Relaxed point defects in CdP2 (P43212)

Each is one defect in a periodic cell, named by the atoms that it adds and removes. Nearby atoms may have rearranged, and its site needn't be the most stable one. Unless it was free, the lattice is the bulk crystal's, which may come from another functional.

One interstitial Co atom (Cd32CoP64, charge +2, atomic moments summing to 1.1 μB), loosely relaxed in r2SCAN:
97
Lattice="10.6356 0 0 0 10.6356 0 0 0 19.8375" pbc="T T T"
Co 2.724 2.723 0.001
Cd 8.656 6.153 0.923
Cd 3.476 0.457 1
Cd 8.674 0.773 0.997
Cd 3.532 6.23 0.979
P 6.923 4.282 1.321
P 1.733 4.369 1.283
P 1.54 9.48 1.307
P 6.902 9.55 1.332
P 2.636 2.774 2.372
P 10.57 5.148 2.374
P 7.946 2.761 2.471
P 5.313 5.172 2.52
P 2.609 8.039 2.525
P 7.924 8.048 2.498
P 10.584 10.449 2.487
P 5.313 10.439 2.576
P 4.277 3.624 3.605
P 9.608 3.665 3.612
P 4.226 8.953 3.72
P 9.552 8.956 3.673
Cd 0.728 1.771 3.994
Cd 6.085 1.83 4.038
Cd 0.708 7.102 4.021
Cd 6.047 7.143 4.064
Cd 3.504 4.589 5.901
Cd 8.854 4.609 5.914
Cd 8.829 9.922 5.938
Cd 3.504 9.937 5.959
P 1.676 1.114 6.258
P 6.993 1.097 6.274
P 1.665 6.405 6.26
P 7.008 6.416 6.271
P 0.155 0.093 7.416
P 5.472 0.083 7.434
P 7.889 2.739 7.446
P 0.157 5.394 7.432
P 5.475 5.39 7.403
P 2.552 8.047 7.449
P 2.565 2.742 7.451
P 7.878 8.056 7.466
P 1.061 3.774 8.622
P 6.378 3.778 8.608
P 1.053 9.099 8.609
P 6.362 9.089 8.624
Cd 4.536 1.977 8.962
Cd 9.851 1.972 8.967
Cd 4.523 7.272 8.953
Cd 9.849 7.291 8.963
Cd 1.977 4.536 10.876
Cd 7.272 4.523 10.886
Cd 7.291 9.848 10.875
Cd 1.972 9.851 10.872
P 3.774 1.061 11.217
P 9.099 1.053 11.229
P 3.778 6.378 11.231
P 9.09 6.362 11.214
P 0.094 0.156 12.422
P 5.395 0.156 12.406
P 2.743 2.566 12.387
P 8.048 2.552 12.39
P 0.084 5.472 12.404
P 5.391 5.476 12.436
P 2.74 7.889 12.393
P 8.057 7.878 12.373
P 1.115 1.677 13.581
P 6.406 1.665 13.578
P 1.097 6.993 13.564
P 6.417 7.009 13.568
Cd 4.591 3.504 13.937
Cd 9.938 3.505 13.879
Cd 9.923 8.83 13.9
Cd 4.611 8.855 13.925
Cd 1.771 0.728 15.845
Cd 7.103 0.707 15.817
Cd 7.144 6.047 15.774
Cd 1.831 6.085 15.8
P 8.954 4.227 16.119
P 3.625 4.276 16.233
P 3.666 9.608 16.227
P 8.956 9.552 16.165
P 8.04 2.609 17.314
P 5.173 5.312 17.317
P 10.441 5.312 17.263
P 8.049 7.923 17.34
P 2.762 7.946 17.367
P 10.449 10.583 17.351
P 2.775 2.635 17.467
P 5.15 10.57 17.465
P 9.481 1.539 18.531
P 4.283 6.923 18.517
P 9.551 6.901 18.506
P 4.37 1.732 18.556
Cd 0.458 3.475 18.839
Cd 0.774 8.674 18.841
Cd 6.232 3.532 18.858
Cd 6.154 8.655 18.916
